Relaxed structures: P63mc GaN(11-20) on Pnma CaTiO3(010)

1 cell of GaN(11-20) on 1 of CaTiO3(010), with [0001] along [001]; the film is strained by +3.5% and −1.2% in the plane and −0.3% along its normal. The learned potential PET-MAD placed the film on the substrate, for up to three pairs of terminations. DFT then relaxed up to 6 Å on each side of the interface, with the rest of the substrate held and the rest of the film rigid, and the same atoms of each slab alone.

The interface (10 Ca, 24 Ga, 24 N, 30 O and 10 Ti atoms), relaxed in r2SCAN+rVV10:
98
Lattice="5.3625 0 0 0 5.4441 0 0 0 50.4" pbc="T T F"
O 3.027 2.587 7.023
O 5.021 5.307 7.023
Ca 2.774 0.259 7.232
Ca 5.277 2.984 7.233
O 1.096 1.595 8.639
O 1.587 4.319 8.639
Ti 0.003 0.055 8.874
Ti 2.682 2.776 8.874
O 3.775 1.091 9.187
O 4.27 3.814 9.186
O 0.396 0.098 10.834
O 2.286 2.821 10.834
Ca 5.337 2.506 10.859
Ca 2.708 5.226 10.86
O 3.803 1.143 12.417
O 4.24 3.865 12.417
Ti 0 0 12.721
Ti 2.681 2.722 12.721
O 1.122 1.579 13.025
O 1.559 4.302 13.025
Ca 2.637 0.225 14.626
O 3.089 2.623 14.626
Ca 0.044 2.947 14.626
O 4.954 5.345 14.626
O 1.122 1.579 16.227
O 1.559 4.302 16.227
Ti 0 0 16.531
Ti 2.681 2.722 16.531
O 3.803 1.143 16.835
O 4.24 3.865 16.835
O 0.408 0.099 18.436
Ca 5.319 2.497 18.436
O 2.273 2.821 18.436
Ca 2.725 5.219 18.436
O 3.812 1.139 20.003
O 4.24 3.858 20.046
Ti 5.347 0.034 20.336
Ti 2.69 2.742 20.344
O 1.135 1.559 20.627
O 1.556 4.28 20.652
Ca 2.596 0.245 22.227
O 3.106 2.54 22.244
Ca 0.064 2.984 22.204
O 4.928 5.406 22.237
O 1.615 4.255 23.747
O 1.079 1.567 23.914
Ti 2.647 2.816 24.127
Ti 5.242 0.141 24.153
O 4.496 3.602 24.183
O 3.515 0.802 24.612
Ga 2.332 5.258 25.96
N 2.901 3.424 26.082
Ga 4.847 3.486 26.063
N 0.375 5.224 26.057
N 0.241 2.51 27.538
N 2.957 0.709 27.568
Ga 4.934 0.705 27.553
Ga 2.215 2.507 27.584
Ga 4.906 3.422 29.145
N 0.25 5.237 29.144
Ga 2.239 5.231 29.135
N 2.923 3.413 29.16
N 2.927 0.69 30.723
Ga 4.914 0.692 30.723
N 0.245 2.512 30.716
Ga 2.234 2.507 30.731
N 2.927 3.412 32.304
Ga 4.916 3.414 32.305
N 0.246 5.235 32.305
Ga 2.234 5.232 32.304
N 2.927 0.69 33.89
Ga 4.916 0.692 33.892
N 0.246 2.513 33.892
Ga 2.234 2.51 33.891
N 2.927 3.412 35.477
Ga 4.916 3.414 35.478
N 0.246 5.235 35.478
Ga 2.234 5.232 35.477
N 2.927 0.69 37.064
Ga 4.916 0.692 37.065
N 0.246 2.513 37.065
Ga 2.234 2.51 37.064
N 2.927 3.412 38.65
Ga 4.916 3.414 38.651
N 0.246 5.235 38.651
Ga 2.234 5.232 38.65
N 2.92 0.68 40.238
Ga 4.91 0.699 40.212
N 0.238 2.521 40.238
Ga 2.228 2.503 40.211
N 2.929 3.41 41.827
N 0.249 5.234 41.827
Ga 4.918 3.433 41.862
Ga 2.236 5.212 41.862
Ga 4.781 0.886 43.174
Ga 2.098 2.315 43.174
N 2.962 0.689 43.388
N 0.281 2.513 43.388

The strained slab of P63mc GaN(11-20) alone (24 Ga and 24 N atoms), relaxed in r2SCAN+rVV10:
48
Lattice="5.3625 0 0 0 5.4441 0 0 0 30.72" pbc="T T F"
N 2.968 3.42 6.659
N 0.286 5.232 6.659
Ga 4.787 3.605 6.866
Ga 2.106 5.047 6.865
N 2.941 0.696 8.217
Ga 4.928 0.712 8.181
N 0.26 2.512 8.217
Ga 2.247 2.496 8.181
N 2.93 3.407 9.811
Ga 4.921 3.422 9.829
N 0.249 5.245 9.812
Ga 2.24 5.23 9.829
N 2.934 0.695 11.398
Ga 4.923 0.695 11.392
N 0.253 2.514 11.399
Ga 2.242 2.514 11.392
N 2.933 3.415 12.977
Ga 4.922 3.417 12.978
N 0.252 5.238 12.978
Ga 2.239 5.235 12.977
N 2.933 0.693 14.563
Ga 4.922 0.695 14.564
N 0.252 2.516 14.564
Ga 2.239 2.513 14.563
N 2.933 3.415 16.15
Ga 2.239 5.235 16.15
Ga 4.922 3.417 16.151
N 0.252 5.238 16.151
N 2.933 0.693 17.736
Ga 4.922 0.695 17.737
N 0.252 2.516 17.737
Ga 2.239 2.513 17.736
N 2.933 3.415 19.323
Ga 4.922 3.417 19.324
N 0.252 5.238 19.324
Ga 2.239 5.235 19.323
N 2.925 0.683 20.91
Ga 4.915 0.702 20.885
N 0.244 2.524 20.911
Ga 2.234 2.506 20.884
N 2.935 3.413 22.5
Ga 4.923 3.436 22.534
N 0.255 5.237 22.5
Ga 2.241 5.215 22.535
Ga 4.786 0.889 23.846
Ga 2.104 2.318 23.846
N 2.968 0.692 24.06
N 0.286 2.516 24.061

The interface (10 Ca, 24 Ga, 24 N, 30 O and 10 Ti atoms), relaxed in r2SCAN+rVV10:
98
Lattice="5.3625 0 0 0 5.4441 0 0 0 50.4" pbc="T T F"
O 3.849 1.16 6.903
O 4.197 3.883 6.9
Ti 5.262 0.09 7.258
Ti 2.783 2.813 7.258
O 1.206 1.425 7.424
O 1.479 4.148 7.426
Ca 2.592 0.178 8.927
Ca 0.092 2.899 8.928
O 3.115 2.633 9.064
O 4.931 5.353 9.064
O 1.131 1.59 10.64
O 1.552 4.312 10.641
Ti 2.668 2.653 10.979
Ti 0.013 5.375 10.981
O 3.813 1.172 11.283
O 4.233 3.894 11.283
O 0.408 0.099 12.85
Ca 5.319 2.497 12.85
O 2.273 2.821 12.85
Ca 2.725 5.219 12.85
O 3.803 1.143 14.451
O 4.24 3.865 14.451
Ti 0 0 14.755
Ti 2.681 2.722 14.755
O 1.122 1.579 15.059
O 1.559 4.302 15.059
Ca 2.637 0.225 16.66
O 3.089 2.623 16.66
Ca 0.044 2.947 16.66
O 4.954 5.345 16.66
O 1.122 1.579 18.261
O 1.559 4.302 18.261
Ti 0 0 18.565
Ti 2.681 2.722 18.565
O 3.803 1.143 18.869
O 4.24 3.865 18.869
O 0.374 0.063 20.46
Ca 5.316 2.489 20.455
O 2.311 2.847 20.458
Ca 2.707 5.241 20.456
O 3.836 1.167 22.127
O 4.238 3.871 22.184
Ti 2.609 2.72 22.386
Ti 5.356 5.393 22.392
O 1.15 1.565 22.48
O 1.562 4.292 22.608
Ca 2.658 0.227 24.1
Ca 5.212 2.6 24.063
O 5.218 0.151 24.316
O 2.883 2.556 24.348
N 0.458 3.203 26.157
Ga 2.367 3.214 26.177
Ga 5.02 4.936 26.196
N 3.113 4.954 26.198
Ga 2.411 0.439 27.7
N 0.427 0.47 27.672
N 3.115 2.247 27.676
Ga 5.1 2.281 27.679
N 0.423 3.176 29.28
Ga 2.413 3.171 29.27
N 3.104 4.99 29.294
Ga 5.091 4.995 29.274
N 0.424 0.454 30.851
Ga 2.412 0.452 30.861
N 3.105 2.27 30.852
Ga 5.093 2.272 30.855
N 0.425 3.173 32.436
Ga 2.414 3.175 32.437
N 3.106 4.995 32.437
Ga 5.094 4.993 32.436
N 0.425 0.451 34.022
Ga 2.414 0.453 34.023
N 3.106 2.273 34.023
Ga 5.094 2.271 34.022
N 0.425 3.173 35.609
Ga 2.414 3.175 35.61
N 3.106 4.995 35.61
Ga 5.094 4.993 35.609
N 0.425 0.451 37.195
Ga 2.414 0.453 37.196
N 3.106 2.273 37.196
Ga 5.094 2.271 37.195
N 0.425 3.173 38.782
Ga 2.414 3.175 38.783
N 3.106 4.995 38.783
Ga 5.094 4.993 38.782
Ga 2.408 0.46 40.344
Ga 5.089 2.263 40.342
N 0.417 0.44 40.369
N 3.099 2.282 40.37
N 0.427 3.171 41.959
Ga 2.415 3.194 41.993
N 3.109 4.995 41.959
Ga 5.096 4.972 41.994
Ga 2.279 0.646 43.305
Ga 4.959 2.076 43.305
N 0.46 0.45 43.519
N 3.141 2.273 43.52
